Relaxed surfaces of KCrPO4F (Pna21)

Miller indices refer to the conventional cell with roughly a = 12.8 Å, b = 6.3 Å, c = 10.6 Å. A slab's termination, or an adsorbate's site, needn't be the most stable one. Unless it was free, the lattice is the bulk crystal's, which may come from another functional.

A (201) slab (16 Cr, 16 F, 16 K, 64 O and 16 P atoms, net moment 48 μB), relaxed in r2SCAN+U with the first 52 atoms held:
128
Lattice="6.3388 0 0 0 24.6408 0 0 0 26.8862" pbc="T T F"
Cr 0.007 0.995 11.328
Cr 3.163 13.315 11.328
O 1.948 1.252 11.442
P 5.252 4.01 11.436
O 1.962 6.745 11.415
O 1.221 13.572 11.442
P 4.256 16.33 11.436
O 1.208 19.066 11.415
Cr 6.332 7.022 11.549
Cr 1.598 10.164 11.476
Cr 3.176 19.342 11.549
Cr 1.572 22.485 11.476
O 4.391 7.242 11.723
O 5.117 19.562 11.723
O 6.236 5.109 11.889
F 3.029 11.421 11.862
O 3.272 17.429 11.889
F 0.14 23.741 11.862
P 3.155 0.547 12.066
P 0.014 12.867 12.066
O 0.251 11.349 12.246
O 2.918 23.67 12.246
O 4.352 3.56 12.59
O 5.156 15.881 12.59
F 6.151 1.384 13.243
O 1.987 9.333 13.233
F 3.357 13.704 13.243
O 1.182 21.653 13.233
O 0.21 7.508 13.397
O 2.959 19.828 13.397
O 3.448 1.081 13.484
O 6.06 13.402 13.484
K 1.909 5.1 13.654
K 1.261 17.42 13.654
Cr 4.741 2.393 14.144
K 4.43 10.99 14.1
Cr 4.767 14.714 14.144
K 5.078 23.311 14.1
P 1.087 8.52 14.168
P 2.083 20.84 14.168
O 6.088 3.626 14.834
O 3.421 15.946 14.834
O 0.103 9.433 14.929
O 3.067 21.753 14.929
F 3.31 3.319 15.076
F 6.199 15.639 15.076
K 4.592 7.3 15.209
O 1.959 7.72 15.153
K 4.916 19.62 15.209
O 1.21 20.04 15.153
K 1.423 1.07 15.324
K 1.746 13.39 15.324
K 4.789 0.685 7.349
K 4.72 13.005 7.349
F 3.712 4.591 7.699
O 2.838 11.217 7.724
F 5.796 16.911 7.699
O 0.332 23.538 7.724
O 2.342 0.466 8.107
O 0.828 12.787 8.107
P 1.944 11.935 8.707
P 1.226 24.256 8.707
Cr 4.547 5.664 8.919
Cr 4.961 17.984 8.919
K 2.19 2.833 9.382
O 3.426 7.014 9.372
K 0.979 15.153 9.382
O 6.082 19.335 9.372
O 0.208 0.579 9.485
O 2.962 12.9 9.485
F 6.078 6.565 9.623
F 3.43 18.885 9.623
K 4.89 10.592 9.708
K 4.618 22.913 9.708
O 1.284 10.98 9.756
O 1.885 23.301 9.756
O 4.291 4.469 10.305
O 5.217 16.79 10.305
O 2.936 9.004 10.696
O 0.233 21.324 10.696
P 3.163 7.509 10.844
P 0.007 19.829 10.844
O 6.134 2.885 10.885
O 3.374 15.205 10.885
F 0.166 8.895 11.07
F 3.003 21.215 11.07
O 4.377 0.76 11.162
O 5.131 13.08 11.162
O 5.022 1.181 15.678
O 4.486 13.501 15.678
O 0.228 5.669 16.176
O 2.941 17.99 16.176
P 6.299 4.151 16.277
P 3.209 16.472 16.277
F 2.942 5.567 16.555
O 4.289 9.685 16.628
F 0.228 17.887 16.555
O 5.219 22.005 16.628
O 6.088 11.846 16.704
O 3.42 24.166 16.704
Cr 1.571 6.939 16.825
Cr 6.261 9.955 16.764
Cr 1.599 19.259 16.825
Cr 3.247 22.275 16.764
O 1.194 3.478 16.926
Cr 3.162 3.629 16.908
O 1.975 15.799 16.926
Cr 0.007 15.95 16.908
P 4.345 0.759 17.007
P 5.163 13.079 17.007
O 5.053 3.911 17.145
O 1.844 10.201 17.113
O 4.455 16.231 17.145
O 1.325 22.522 17.113
F 0.118 8.085 17.302
F 3.051 20.406 17.302
O 3.244 1.83 17.39
O 6.264 14.15 17.39
O 2.839 7.954 17.735
P 3.136 9.499 17.686
O 0.33 20.274 17.735
P 0.033 21.82 17.686
O 5.328 0.55 18.093
O 4.18 12.87 18.093
O 3.483 10.028 19.03
K 1.991 12.207 19.049
O 6.025 22.348 19.03
K 1.178 24.527 19.049

A (310) slab (24 Cr, 24 F, 24 K, 96 O and 24 P atoms, net moment 72 μB), relaxed in r2SCAN+U with the first 72 atoms held:
192
Lattice="10.5459 0 0 0 22.8894 0 0 0 27.229" pbc="T T F"
K 5.337 22.013 11.446
O 3.47 10.697 11.497
O 8.355 22.095 11.477
Cr 8.547 6.626 11.815
Cr 3.274 18.088 11.886
O 3.082 2.619 12.224
O 8.742 14.017 12.204
K 0.064 2.701 12.255
K 2.751 14.388 12.325
O 6.172 2.722 12.357
F 7.217 5.316 12.393
Cr 0.621 8.904 12.402
O 5.588 14.159 12.37
F 4.548 16.721 12.418
Cr 0.621 20.36 12.395
O 9.959 5.482 12.526
O 1.81 16.951 12.511
F 4.548 5.043 12.574
F 7.217 16.45 12.602
O 1.81 5.042 12.822
O 9.959 16.509 12.805
P 3.257 10.629 13.012
P 8.53 22.07 13.007
K 8.024 18.869 13.319
P 0.619 5.808 13.438
O 1.993 9.824 13.387
O 9.706 21.152 13.405
O 8.742 0.608 13.52
O 0.9 7.311 13.512
O 9.706 9.537 13.519
P 0.619 17.229 13.454
O 0.315 18.74 13.514
Cr 3.274 4.032 13.636
K 5.337 7.397 13.57
O 3.082 12.053 13.571
Cr 8.547 15.416 13.593
O 1.993 20.92 13.621
O 7.266 21.417 13.608
O 5.588 0.708 13.715
O 8.355 7.395 13.658
O 4.433 9.911 13.71
K 0.064 12.051 13.658
O 6.172 12.137 13.717
O 3.47 18.841 13.709
P 5.892 2.219 13.775
O 7.266 9.624 13.842
P 5.892 13.64 13.791
O 4.433 21.186 13.824
K 2.751 0.579 13.91
P 8.53 8.819 14.217
P 3.257 20.268 14.222
O 4.686 2.939 14.424
O 7.083 14.406 14.407
F 1.944 2.999 14.627
O 7.083 2.497 14.718
O 4.686 13.966 14.703
F 9.821 14.405 14.655
F 9.821 2.727 14.811
Cr 5.894 10.544 14.827
F 1.944 14.132 14.836
Cr 5.894 21.978 14.834
K 8.024 5.06 14.904
O 0.315 5.289 14.859
O 0.9 16.726 14.872
O 3.47 5.431 15.025
K 5.337 16.747 14.974
O 8.355 16.829 15.005
Cr 8.547 1.36 15.343
Cr 3.274 12.822 15.414
O 8.742 8.751 15.732
O 3.082 20.242 15.752
K 0.064 20.324 15.783
K 6.809 5.828 7.595
K 3.634 18.633 7.677
F 1.453 2.064 7.801
F 4.354 0.008 7.885
O 3.434 16.094 7.949
O 9.273 3.976 8.218
Cr 2.825 0.764 8.391
O 6.369 7.932 8.831
O 1.661 22.31 8.819
O 5.604 19.451 8.894
O 10.528 11.886 9.041
Cr 0.209 2.782 9.139
F 4.645 10.31 9.099
O 9.887 21.6 9.201
F 7.172 21.796 9.235
O 1.947 10.359 9.277
P 3.201 15.946 9.413
Cr 0.676 13.681 9.47
P 8.601 4.306 9.596
O 7.138 3.834 9.714
O 1.839 15.18 9.682
P 0.461 22.42 9.821
O 0.027 1.037 9.877
O 9.636 14.462 9.917
K 7.583 1.251 10.048
O 8.728 5.764 9.981
P 0.95 11.219 10.041
O 3.36 1.319 10.101
O 1.808 3.313 10.122
O 5.61 5.926 10.131
Cr 3.406 9.449 10.128
K 5.289 12.623 10.072
O 3.001 17.341 10.083
Cr 8.395 20.762 10.147
P 5.945 7.456 10.185
O 4.299 15.161 10.193
O 6.111 17.378 10.227
O 4.294 3.648 10.26
K 8.199 10.018 10.327
O 7.969 12.53 10.334
O 7.266 14.938 10.299
K 0.014 17.102 10.256
P 5.85 18.89 10.254
O 9.448 3.33 10.437
K 2.788 6.002 10.573
O 1.618 12.55 10.615
P 3.147 2.737 10.701
O 4.617 8.074 10.707
P 8.346 13.925 10.708
O 7.144 19.556 10.885
F 2.004 8.356 11.063
F 9.794 19.679 11.096
Cr 5.864 4.374 11.24
O 0.26 10.487 11.187
O 0.861 21.993 11.227
O 7.016 7.718 11.268
F 9.823 7.957 11.281
Cr 5.855 15.803 11.262
O 4.726 19.234 11.277
F 1.937 19.423 11.349
F 7.21 0.025 15.88
F 4.55 11.491 15.948
O 9.999 0.214 15.952
Cr 0.582 3.645 15.967
O 5.533 8.962 16.042
O 1.744 11.73 15.961
Cr 0.591 15.074 15.989
O 6.133 20.345 16.002
F 4.521 22.659 16.133
F 7.277 11.092 16.166
O 1.871 22.782 16.344
P 3.073 5.523 16.521
O 9.89 11.374 16.522
P 8.42 16.711 16.528
O 6.891 6.898 16.614
K 8.061 13.447 16.656
O 4.175 16.118 16.792
O 1.994 4.51 16.93
O 2.696 6.919 16.895
K 2.926 9.43 16.902
P 0.577 0.559 16.975
O 0.838 2.07 17.002
K 5.287 2.346 16.973
O 9.572 4.287 17.036
P 0.672 11.993 17.044
O 9.567 15.801 16.969
O 8.274 2.107 17.146
Cr 8.679 9.999 17.101
O 0.337 13.522 17.098
O 7.081 16.135 17.107
O 8.633 18.129 17.128
Cr 3.122 21.575 17.082
K 0.016 6.825 17.157
P 6.223 8.229 17.188
O 3.455 13.684 17.248
K 2.31 18.197 17.181
O 4.363 4.986 17.312
O 5.3 18.411 17.352
P 5.734 19.918 17.408
O 7.112 4.268 17.547
O 1.865 15.614 17.515
P 3.328 15.142 17.633
P 8.473 3.502 17.816
Cr 5.949 5.768 17.759
O 7.22 9.089 17.952
F 1.899 20.542 17.994
O 4.614 20.738 18.028
F 9.917 9.138 18.13
Cr 5.482 16.666 18.09
O 5.255 7.562 18.188
O 0.331 22.887 18.335
O 1.096 11.516 18.398
O 6.934 20.027 18.41
Cr 8.098 18.684 18.838
O 4 15.472 19.011
O 8.707 3.354 19.28
F 9.627 19.44 19.344
F 6.726 17.384 19.428
K 8.907 0.815 19.551
K 1.536 13.62 19.634

A (011) slab (16 Cr, 16 F, 16 K, 64 O and 16 P atoms, net moment 48 μB), relaxed in r2SCAN+U with the first 50 atoms held:
128
Lattice="12.3043 0 0 0 12.74 0 0 0 26.417" pbc="T T F"
O 1.021 7.798 11.423
O 7.173 11.312 11.423
O 11.258 0.183 11.486
F 11.376 2.9 11.513
F 5.224 3.47 11.513
O 5.106 6.187 11.486
O 5.399 9.474 11.489
O 11.551 9.636 11.489
K 9.031 7.895 11.927
K 2.879 11.215 11.927
K 8.864 1.525 12.204
K 2.712 4.845 12.204
Cr 0.157 1.464 12.321
Cr 6.309 4.906 12.321
P 0.159 8.697 12.313
P 6.311 10.413 12.313
K 5.179 1.332 13.12
K 11.331 5.038 13.12
O 1.221 0.133 13.213
F 1.191 2.902 13.169
F 7.343 3.468 13.169
O 7.373 6.237 13.213
O 11.574 7.805 13.204
O 7.181 9.476 13.178
O 1.028 9.634 13.178
O 5.421 11.305 13.204
K 4.845 7.702 13.675
K 10.997 11.408 13.675
O 11.185 1.435 13.85
O 5.033 4.935 13.85
O 9.52 6.553 14.378
O 3.368 12.557 14.378
F 9.599 9.27 14.47
F 3.447 9.84 14.47
O 7.791 1.26 14.631
O 3.508 3.104 14.636
O 9.66 3.266 14.636
O 1.639 5.11 14.631
P 8.005 6.373 14.616
P 1.853 12.737 14.616
O 1.986 7.587 14.807
O 8.138 11.523 14.807
Cr 10.821 7.834 15.048
Cr 1.617 9.521 15.04
Cr 7.769 9.589 15.04
Cr 4.669 11.276 15.048
P 10.815 2.327 15.054
Cr 1.604 3.151 15.062
Cr 7.756 3.219 15.062
P 4.663 4.043 15.054
O 4.617 0.213 7.629
O 10.769 6.157 7.629
K 8.332 7.098 7.669
K 2.18 12.012 7.669
O 1.979 1.548 8.422
O 8.131 4.822 8.422
O 0.591 6.609 8.887
O 6.744 12.501 8.887
P 11.345 6.405 8.974
P 5.193 12.705 8.974
F 0.67 9.308 9.069
F 6.822 9.802 9.069
O 11.124 1.359 9.247
O 4.972 5.011 9.247
O 5.266 7.548 9.326
O 11.418 11.562 9.326
O 6.782 2.942 9.43
O 0.63 3.428 9.43
P 1.755 2.371 9.638
P 7.907 3.999 9.638
O 10.74 7.75 9.584
O 4.587 11.36 9.584
Cr 4.917 3.052 9.694
Cr 11.069 3.318 9.694
Cr 1.763 7.763 9.688
Cr 5.025 9.476 9.654
Cr 11.177 9.634 9.654
Cr 7.916 11.347 9.688
F 3.125 9.213 9.905
F 9.277 9.897 9.905
P 10.794 0.077 9.996
O 4.898 1.085 10.019
O 3.019 3.19 10.05
O 9.171 3.18 10.05
O 11.051 5.285 10.019
P 4.642 6.293 9.996
O 3.104 6.478 10.066
O 9.256 12.632 10.066
O 1.396 1.482 10.88
O 7.549 4.888 10.88
O 7.4 7.616 15.288
O 1.248 11.494 15.288
O 5.818 3.107 15.45
O 11.971 3.263 15.45
P 7.486 0.003 15.475
O 1.604 1.229 15.498
O 7.756 5.141 15.498
P 1.334 6.367 15.475
O 12.108 6.499 15.623
F 12.076 9.248 15.6
F 5.924 9.862 15.6
O 5.956 12.611 15.623
O 10.457 1.376 16.222
O 4.305 4.994 16.222
O 10.074 7.786 16.818
O 3.922 11.324 16.818
O 8.005 0.195 16.936
O 1.853 6.175 16.936
O 2.177 9.434 16.867
O 8.329 9.676 16.867
F 8.113 2.998 16.972
F 1.96 3.372 16.972
K 3.968 1.287 17.088
K 10.121 5.083 17.088
Cr 9.181 1.558 17.573
Cr 3.029 4.812 17.573
K 6.228 7.511 17.698
P 9.368 8.874 17.75
P 3.216 10.237 17.75
K 0.076 11.6 17.698
K 0.269 8.221 18.223
O 4.298 9.294 18.249
O 10.45 9.816 18.249
K 6.421 10.889 18.223
F 10.105 2.651 18.721
F 3.953 3.719 18.721
O 8.572 8.121 18.788
O 2.42 10.989 18.788

A (110) slab (16 Cr, 16 F, 16 K, 64 O and 16 P atoms, net moment 48 μB), relaxed in r2SCAN+U with the first 68 atoms held:
128
Lattice="10.5459 0 0 0 14.2298 0 0 0 29.7508" pbc="T T F"
Cr 8.547 6.412 12.011
O 9.706 9.785 12.048
O 4.433 10.204 12.028
Cr 3.274 13.577 12.065
O 1.993 2.667 12.167
O 4.433 2.998 12.211
O 7.266 10.02 12.285
Cr 5.894 4.187 12.696
Cr 5.894 11.308 12.684
K 8.024 0.736 12.922
P 3.257 2.398 13.012
P 8.53 9.507 13.009
O 0.9 7.848 13.146
O 0.315 0.721 13.155
F 7.217 5.561 13.163
O 9.959 5.771 13.196
K 5.337 7.952 13.154
O 8.355 7.993 13.231
F 4.548 12.653 13.204
O 1.81 12.899 13.172
O 3.47 0.905 13.275
F 4.548 5.413 13.455
F 7.217 12.509 13.498
O 9.959 12.662 13.646
O 1.81 5.536 13.671
P 0.619 6.506 13.826
P 0.619 13.608 13.852
K 0.064 3.222 14.34
K 2.751 10.582 14.281
O 3.082 3.135 14.354
O 6.172 3.29 14.418
O 8.742 10.199 14.359
O 5.588 10.405 14.433
Cr 3.274 5.062 14.879
Cr 8.547 12.103 14.872
O 0.315 6.76 15.317
O 0.9 13.875 15.333
O 3.47 6.966 15.392
K 5.337 13.944 15.411
O 8.355 14.03 15.397
K 8.024 6.583 15.47
P 5.892 3.557 15.899
P 5.892 10.659 15.925
O 4.686 4.503 16.105
O 7.083 11.629 16.08
F 1.944 4.656 16.252
F 9.821 11.752 16.296
O 8.742 2.031 16.476
F 9.821 4.512 16.547
O 3.082 9.172 16.52
O 5.588 2.214 16.596
O 7.083 4.266 16.579
K 0.064 9.213 16.597
O 6.172 9.317 16.605
O 4.686 11.394 16.555
F 1.944 11.604 16.588
P 8.53 0.537 16.739
P 3.257 7.658 16.742
K 2.751 2.199 16.829
Cr 0.621 5.857 17.067
Cr 0.621 12.978 17.055
O 1.993 7.145 17.466
O 9.706 14.167 17.539
O 7.266 0.268 17.584
Cr 8.547 3.588 17.686
O 9.706 6.961 17.723
O 4.433 7.381 17.703
Cr 3.274 10.753 17.74
F 3.144 8.144 7.662
K 4.198 11.635 8.03
O 5.672 13.437 8.858
O 5.269 6.779 8.967
Cr 3.677 7.899 9.382
K 5.973 2.184 9.621
O 8.566 2.688 9.694
O 3.558 9.791 9.72
F 1.85 7.692 10.217
P 5.956 13.476 10.341
P 5.625 6.468 10.453
O 7.269 14.176 10.673
O 5.529 4.98 10.843
O 3.125 12.01 10.803
K 8.74 11.952 10.772
F 1.885 0.292 10.927
O 8.814 4.894 10.895
O 6.937 7.064 10.943
F 9.851 7.367 10.919
O 6.064 12.014 10.911
P 8.58 3.389 11.006
O 4.785 0.003 11.07
O 4.364 7.188 11.081
P 3.28 10.513 11.061
K 2.603 5.163 11.18
Cr 0.619 8.643 11.469
Cr 0.634 1.588 11.554
O 1.963 9.984 11.682
O 9.764 2.763 11.89
O 7.306 3.109 11.876
O 4.491 0.172 17.861
O 2.033 14.056 17.875
O 7.236 7.182 18.069
Cr 5.907 1.347 18.197
Cr 5.892 8.522 18.282
K 7.876 12.002 18.571
O 10.058 2.932 18.681
P 8.553 6.653 18.69
O 9.637 9.977 18.67
P 3.307 13.777 18.745
F 7.158 2.643 18.824
O 0.791 5.151 18.84
F 4.578 9.798 18.832
O 1.664 10.101 18.808
O 8.398 5.155 18.948
O 0.256 12.185 18.908
O 3.541 12.271 18.856
K 3.467 5.214 18.979
O 1.996 2.989 19.078
P 0.352 10.697 19.298
P 0.683 3.689 19.41
F 7.123 9.473 19.534
O 8.831 7.374 20.031
O 3.293 0.248 20.057
K 0.7 0.751 20.13
Cr 8.95 9.266 20.369
O 10.542 10.386 20.784
O 0.399 3.728 20.893
K 9.47 5.53 21.721
F 8.417 9.022 22.089

A (201) slab (16 Cr, 16 F, 16 K, 64 O and 16 P atoms, net moment 48 μB), relaxed in r2SCAN+U with the first 52 atoms held:
128
Lattice="6.3388 0 0 0 24.6408 0 0 0 26.7836" pbc="T T F"
F 6.151 1.384 11.642
O 1.987 9.333 11.631
F 3.357 13.704 11.642
O 1.182 21.653 11.631
O 0.21 7.508 11.795
O 2.959 19.828 11.795
O 3.448 1.081 11.882
O 6.06 13.402 11.882
K 1.909 5.1 12.052
K 1.261 17.42 12.052
Cr 4.741 2.393 12.542
K 4.43 10.99 12.498
Cr 4.767 14.714 12.542
K 5.078 23.311 12.498
P 1.087 8.52 12.566
P 2.083 20.84 12.566
O 6.088 3.626 13.233
O 3.421 15.946 13.233
O 0.103 9.433 13.328
O 3.067 21.753 13.328
F 3.31 3.319 13.474
F 6.199 15.639 13.474
K 4.592 7.3 13.607
O 1.959 7.72 13.551
K 4.916 19.62 13.607
O 1.21 20.04 13.551
K 1.423 1.07 13.722
K 1.746 13.39 13.722
O 5.129 1.216 14.12
O 4.379 13.536 14.12
O 0.279 5.677 14.473
O 2.89 17.997 14.473
P 6.324 4.172 14.66
O 6.129 11.884 14.749
P 3.184 16.493 14.66
O 3.379 24.204 14.749
F 2.982 5.604 14.853
F 0.188 17.925 14.853
O 4.377 9.775 14.996
O 5.131 22.095 14.996
Cr 0.007 10.022 15.179
Cr 3.163 22.342 15.179
P 4.256 0.716 15.286
O 1.208 3.452 15.266
Cr 1.572 6.871 15.327
O 1.948 10.278 15.293
P 5.252 13.037 15.286
O 1.962 15.772 15.266
Cr 1.598 19.191 15.327
O 1.221 22.599 15.293
Cr 3.176 3.728 15.4
Cr 6.332 16.049 15.4
O 3.347 7.12 7.598
O 6.162 19.441 7.598
K 1.916 4.636 8.048
K 1.253 16.957 8.048
K 4.784 10.61 8.342
K 4.725 22.93 8.342
O 4.305 4.408 8.627
O 5.203 16.728 8.627
P 3.082 7.576 8.988
O 2.773 9.14 8.96
P 0.088 19.896 8.988
O 0.396 21.461 8.96
O 6.288 2.992 9.269
O 3.22 15.313 9.269
F 0.115 8.994 9.42
F 3.054 21.314 9.42
O 4.492 0.835 9.528
O 5.016 13.155 9.528
O 1.824 6.884 9.618
O 1.345 19.204 9.618
O 2.039 1.305 9.74
P 5.216 4.045 9.74
O 1.131 13.626 9.74
P 4.293 16.366 9.74
Cr 0.083 1.199 9.762
Cr 3.087 13.519 9.762
Cr 6.218 7.101 9.975
O 4.277 7.398 9.977
Cr 1.564 10.142 9.989
Cr 3.291 19.421 9.975
O 5.231 19.718 9.977
Cr 1.605 22.463 9.989
F 2.932 11.515 10.074
F 0.237 23.836 10.074
O 6.155 5.232 10.168
O 3.353 17.553 10.168
P 3.241 0.636 10.407
O 0.151 11.407 10.429
P 6.267 12.956 10.407
O 3.019 23.728 10.429
O 4.459 3.527 10.984
O 5.05 15.847 10.984
O 5.115 3.949 15.559
O 4.393 16.269 15.559
F 0.141 8.149 15.678
F 3.028 20.47 15.678
O 3.284 1.79 15.779
O 6.224 14.111 15.779
P 3.145 9.522 15.893
P 0.025 21.842 15.893
O 2.944 8.023 16.035
O 0.226 20.344 16.035
O 5.214 0.298 16.424
O 4.294 12.619 16.424
O 1.25 6.063 16.983
O 1.919 18.383 16.983
F 6.088 10.547 17.072
F 3.42 22.868 17.072
O 2.989 4.213 17.224
O 0.18 16.533 17.224
O 3.414 10.044 17.339
O 6.094 22.364 17.339
K 0.942 1.959 17.652
K 2.227 14.28 17.652
Cr 4.528 11.395 17.812
Cr 4.98 23.715 17.812
P 1.969 5.122 18.026
P 1.201 17.442 18.026
K 5.129 5.804 18.066
K 4.379 18.125 18.066
O 0.877 4.27 18.632
O 2.292 16.59 18.632
F 5.929 0.029 19.009
O 2.746 5.956 19.003
F 3.579 12.35 19.009
O 0.423 18.276 19.003

A (110) slab (16 Cr, 16 F, 16 K, 64 O and 16 P atoms, net moment 48 μB), relaxed in r2SCAN+U with the first 48 atoms held:
128
Lattice="10.5459 0 0 0 14.2298 0 0 0 28.3473" pbc="T T F"
Cr 0.621 1.572 11.913
Cr 0.621 8.681 11.925
O 1.993 9.969 12.324
O 9.706 2.761 12.398
O 7.266 3.092 12.442
Cr 8.547 6.412 12.544
O 9.706 9.785 12.581
O 4.433 10.204 12.561
Cr 3.274 13.577 12.598
O 1.993 2.667 12.7
O 4.433 2.998 12.745
O 7.266 10.02 12.818
Cr 5.894 4.187 13.229
Cr 5.894 11.308 13.217
K 8.024 0.736 13.455
P 3.257 2.398 13.545
P 8.53 9.507 13.542
O 0.315 0.721 13.688
F 7.217 5.561 13.696
O 9.959 5.771 13.729
O 0.9 7.848 13.679
K 5.337 7.952 13.687
F 4.548 12.653 13.737
O 1.81 12.899 13.705
O 3.47 0.905 13.808
O 8.355 7.993 13.764
F 4.548 5.413 13.988
F 7.217 12.509 14.032
O 1.81 5.536 14.204
O 9.959 12.662 14.179
P 0.619 6.506 14.359
P 0.619 13.608 14.385
K 2.751 10.582 14.814
O 3.082 3.135 14.887
K 0.064 3.222 14.873
O 8.742 10.199 14.892
O 6.172 3.29 14.951
O 5.588 10.405 14.967
Cr 3.274 5.062 15.412
Cr 8.547 12.103 15.405
O 0.315 6.76 15.851
O 3.47 6.966 15.925
O 0.9 13.875 15.866
K 5.337 13.944 15.944
O 8.355 14.03 15.93
K 8.024 6.583 16.003
P 5.892 3.557 16.432
P 5.892 10.659 16.458
K 8.007 3.93 7.91
K 3.984 10.909 7.92
O 10.035 9.073 8.021
O 1.881 1.94 8.127
F 7.299 1.438 8.285
O 0.094 3.794 8.317
F 4.56 8.462 8.285
O 1.283 10.941 8.42
O 10.045 1.33 8.614
O 1.837 8.453 8.591
P 0.716 9.575 8.747
P 0.618 2.443 8.779
K 10.494 6.432 8.774
K 2.48 13.755 8.909
O 6.529 5.777 9.294
O 5.221 13.001 9.316
Cr 8.494 0.966 9.621
Cr 3.379 8.107 9.647
K 8.035 9.23 9.995
K 5.44 2.362 10.243
O 0.91 2.56 10.331
O 8.323 2.74 10.256
O 0.299 9.585 10.282
O 3.514 9.881 10.27
O 7.063 0.023 10.611
P 5.997 6.186 10.63
O 4.663 7 10.599
P 5.779 13.357 10.668
F 9.759 0.387 11.106
F 2.023 7.517 11.073
F 1.937 0.193 11.448
O 8.764 4.883 11.393
F 9.827 7.313 11.402
K 0.173 12.011 11.382
O 3.055 12.027 11.414
O 5.589 4.935 11.479
K 2.693 4.965 11.507
O 7.012 7.046 11.467
O 6.171 12.104 11.496
O 4.745 14.214 11.492
P 8.539 3.4 11.626
P 3.249 10.523 11.626
O 4.726 4.534 16.623
O 7.063 11.625 16.626
F 1.85 4.681 16.827
F 9.92 11.788 16.816
K 10.447 9.248 16.944
K 2.506 1.982 17.132
O 5.503 2.223 17.142
O 7.16 4.177 17.07
O 6.189 9.3 17.141
O 4.635 11.362 17.053
O 2.991 9.146 17.198
O 8.681 1.939 17.291
P 3.201 7.608 17.317
P 8.435 0.415 17.362
F 9.874 4.314 17.545
Cr 0.49 5.914 17.528
F 1.879 11.516 17.561
Cr 0.616 13.079 17.615
O 4.218 0.018 17.908
O 1.897 7.071 17.993
O 7.107 0.141 18.124
O 6.906 6.708 18.059
O 9.609 14.033 18.155
O 9.473 6.913 18.306
O 4.337 7.346 18.312
Cr 8.24 3.51 18.395
Cr 3.504 10.716 18.359
Cr 5.599 1.137 18.725
Cr 5.968 8.214 18.705
O 1.923 14.041 18.824
P 8.115 6.595 19.052
P 3.417 13.784 19.166
F 6.905 2.532 19.409
F 4.809 9.745 19.381
O 8.202 5.135 19.538
O 3.62 12.296 19.488
O 7.696 7.724 19.999
O 4.119 0.519 20.154

A (110) slab (16 Cr, 16 F, 16 K, 64 O and 16 P atoms, net moment 48 μB), relaxed in r2SCAN+U with the first 48 atoms held:
128
Lattice="10.5459 0 0 0 14.2298 0 0 0 28.3473" pbc="T T F"
Cr 0.621 1.572 11.913
Cr 0.621 8.681 11.925
O 1.993 9.969 12.324
O 9.706 2.761 12.398
O 7.266 3.092 12.442
Cr 8.547 6.412 12.544
O 9.706 9.785 12.581
O 4.433 10.204 12.561
Cr 3.274 13.577 12.598
O 1.993 2.667 12.7
O 4.433 2.998 12.745
O 7.266 10.02 12.818
Cr 5.894 4.187 13.229
Cr 5.894 11.308 13.217
K 8.024 0.736 13.455
P 3.257 2.398 13.545
P 8.53 9.507 13.542
O 0.315 0.721 13.688
F 7.217 5.561 13.696
O 9.959 5.771 13.729
O 0.9 7.848 13.679
K 5.337 7.952 13.687
F 4.548 12.653 13.737
O 1.81 12.899 13.705
O 3.47 0.905 13.808
O 8.355 7.993 13.764
F 4.548 5.413 13.988
F 7.217 12.509 14.032
O 1.81 5.536 14.204
O 9.959 12.662 14.179
P 0.619 6.506 14.359
P 0.619 13.608 14.385
K 2.751 10.582 14.814
O 3.082 3.135 14.887
K 0.064 3.222 14.873
O 8.742 10.199 14.892
O 6.172 3.29 14.951
O 5.588 10.405 14.967
Cr 3.274 5.062 15.412
Cr 8.547 12.103 15.405
O 0.315 6.76 15.851
O 3.47 6.966 15.925
O 0.9 13.875 15.866
K 5.337 13.944 15.944
O 8.355 14.03 15.93
K 8.024 6.583 16.003
P 5.892 3.557 16.432
P 5.892 10.659 16.458
K 7.996 3.931 7.91
K 3.987 10.909 7.918
O 10.028 9.063 8.028
O 1.872 1.941 8.116
F 7.294 1.438 8.287
O 0.085 3.791 8.319
F 4.556 8.461 8.284
O 1.28 10.929 8.403
O 10.038 1.327 8.611
O 1.833 8.443 8.591
P 0.715 9.566 8.745
P 0.611 2.439 8.776
K 10.481 6.417 8.806
K 2.507 13.771 8.92
O 6.526 5.777 9.291
O 5.225 12.999 9.311
Cr 8.49 0.965 9.622
Cr 3.378 8.105 9.647
K 8.021 9.241 10.016
K 5.441 2.367 10.252
O 0.912 2.551 10.325
O 8.323 2.74 10.256
O 0.304 9.59 10.28
O 3.511 9.88 10.269
O 7.061 0.022 10.611
P 5.997 6.186 10.629
O 4.662 7.002 10.598
P 5.778 13.355 10.665
F 9.757 0.387 11.105
F 2.022 7.518 11.071
F 1.935 0.191 11.448
O 8.764 4.883 11.39
F 9.826 7.316 11.4
K 0.171 12.015 11.396
O 3.055 12.026 11.413
O 5.589 4.936 11.477
K 2.705 4.985 11.541
O 7.012 7.047 11.462
O 6.169 12.103 11.493
O 4.74 14.213 11.484
P 8.539 3.4 11.627
P 3.249 10.522 11.627
O 4.724 4.53 16.625
O 7.064 11.626 16.622
F 1.863 4.674 16.832
F 9.928 11.791 16.811
K 10.455 9.224 16.953
O 5.503 2.221 17.141
O 7.16 4.174 17.07
O 6.187 9.303 17.142
O 4.637 11.368 17.052
K 2.546 2.054 17.189
O 2.998 9.152 17.19
O 8.678 1.936 17.295
P 3.198 7.61 17.318
P 8.435 0.415 17.362
F 1.878 11.526 17.548
F 9.868 4.296 17.568
Cr 0.49 5.901 17.56
Cr 0.619 13.086 17.597
O 4.221 0.014 17.906
O 1.901 7.086 17.998
O 7.112 0.135 18.129
O 6.9 6.707 18.055
O 9.617 14.029 18.147
O 9.458 6.911 18.332
O 4.338 7.352 18.31
Cr 8.235 3.512 18.404
Cr 3.504 10.716 18.352
Cr 5.601 1.135 18.725
Cr 5.968 8.212 18.709
O 1.915 14.045 18.799
P 8.099 6.591 19.06
P 3.409 13.787 19.157
F 6.896 2.527 19.414
F 4.804 9.752 19.38
O 8.177 5.129 19.547
O 3.604 12.3 19.485
O 7.66 7.715 20.009
O 4.095 0.528 20.147
